Relaxed surfaces of Zr3Sb (Cmcm)

Miller indices refer to the conventional cell with roughly a = 4.2 Å, b = 21.2 Å, c = 4.2 Å. A slab's termination, or an adsorbate's site, needn't be the most stable one. Unless it was free, the lattice is the bulk crystal's, which may come from another functional.

A (010) slab (4 Sb and 12 Zr atoms), relaxed in r2SCAN:
16
Lattice="4.134 0 0 0 4.2474 0 0 0 33.6208" pbc="T T F"
Zr 0 1.062 7.926
Sb 2.067 3.186 7.984
Zr 2.067 1.062 10.258
Zr 0 3.186 10.431
Zr 0 1.062 12.788
Zr 2.067 3.186 12.846
Sb 2.067 1.062 15.043
Zr 0 3.186 15.663
Zr 2.067 1.062 17.958
Sb 0 3.186 18.578
Zr 0 1.062 20.775
Zr 2.067 3.186 20.833
Zr 2.067 1.062 23.19
Zr 0 3.186 23.363
Sb 0 1.062 25.637
Zr 2.067 3.186 25.694

A (131) slab (8 Sb and 24 Zr atoms), relaxed in r2SCAN:
32
Lattice="5.9271 0 0 -1.6021 11.3571 0 0 0 24.5635" pbc="T T F"
Sb 3.56 5.384 7.451
Zr 2.007 2.853 7.958
Zr 5.02 2.823 8.084
Zr 0.595 5.75 8.169
Zr -0.955 11.2 8.411
Zr 2.152 11.258 8.372
Sb 0.628 8.591 8.697
Zr 3.595 7.918 8.877
Sb 0.683 4.013 10.409
Zr 3.624 4.664 10.41
Zr 2.27 1.416 10.578
Zr 5.232 1.357 10.726
Zr 2.141 9.951 11.057
Zr 0.675 6.836 11.225
Zr -0.822 9.956 11.176
Sb 3.65 7.311 11.708
Sb 3.719 2.887 12.856
Zr 0.766 3.362 13.339
Zr 2.264 0.242 13.388
Zr 5.228 0.247 13.507
Zr 2.136 8.841 13.838
Zr -0.829 8.782 13.985
Zr 3.745 5.534 14.153
Sb 0.759 6.185 14.154
Zr 3.774 2.28 15.687
Sb 0.814 1.607 15.867
Zr 3.615 10.298 16.191
Zr 0.795 10.356 16.152
Zr 0.847 4.448 16.394
Zr 2.349 7.375 16.479
Zr -0.565 7.345 16.605
Sb 3.808 4.814 17.112
